Relaxed crystal structures

Rb3Lu(O2)3 (P63/m), relaxed in r2SCAN:
{"group": "P6_3/m", "cell": {"a": 8.231, "c": 7.035}, "sites": [["Lu", "2c", "1/3", "2/3", 0.25], ["Rb", "6h", 0.3432, 0.2465, 0.25], ["O", "12i", 0.11, 0.4044, 0.1422]]}

Rb5Lu(O2)4 (I-4), relaxed in r2SCAN:
{"group": "I-4", "cell": {"a": 8.909, "c": 6.752}, "sites": [["Lu", "2a", 0, 0, 0], ["Rb", "2d", 0, 0.5, 0.75], ["Rb", "8g", 0.2526, 0.1499, 0.6193], ["O", "8g", 0.2476, 0.0527, 0.0148], ["O", "8g", 0.1814, 0.0486, 0.2206]]}

Rb5Lu(O2)4 (I222), relaxed in r2SCAN:
{"group": "I222", "cell": {"a": 6.708, "b": 12.063, "c": 7.548}, "sites": [["Lu", "2a", 0, 0, 0], ["Rb", "2c", 0, 0, 0.5], ["Rb", "8k", 0.1314, 0.3407, 0.2852], ["O", "8k", 0.0236, 0.1324, 0.2059], ["O", "8k", 0.2298, 0.0914, 0.1635]]}

RbLu(O2)2 (I-42d), relaxed in r2SCAN:
{"group": "I-42d", "cell": {"a": 6.786, "c": 8.132}, "sites": [["Lu", "4a", 0, 0, 0], ["Rb", "4b", 0, 0, 0.5], ["O", "16e", 0.1117, 0.1909, 0.2034]]}
